Relaxed crystal structures

K2GaAlS4 (I-4), relaxed in r2SCAN:
{"group": "I-4", "cell": {"a": 6.883, "c": 8.475}, "sites": [["K", "2a", 0, 0, 0], ["K", "2c", 0, 0.5, 0.25], ["Ga", "2b", 0, 0, 0.5], ["Al", "2d", 0, 0.5, 0.75], ["S", "8g", 0.1516, 0.2506, 0.6277]]}

K2Pt4GaAl (I-4), relaxed in r2SCAN:
{"group": "I-4", "cell": {"a": 7.506, "c": 6.123}, "sites": [["K", "2a", 0, 0, 0], ["K", "2c", 0, 0.5, 0.25], ["Ga", "2b", 0, 0, 0.5], ["Al", "2d", 0, 0.5, 0.75], ["Pt", "8g", 0.1716, 0.2522, 0.6297]]}

Cu2ScGaS4 (I-4), relaxed in r2SCAN:
{"group": "I-4", "cell": {"a": 5.358, "c": 10.992}, "sites": [["Cu", "2a", 0, 0, 0], ["Cu", "2c", 0, 0.5, 0.25], ["Ga", "2b", 0, 0, 0.5], ["Sc", "2d", 0, 0.5, 0.75], ["S", "8g", 0.2603, 0.2357, 0.619]]}
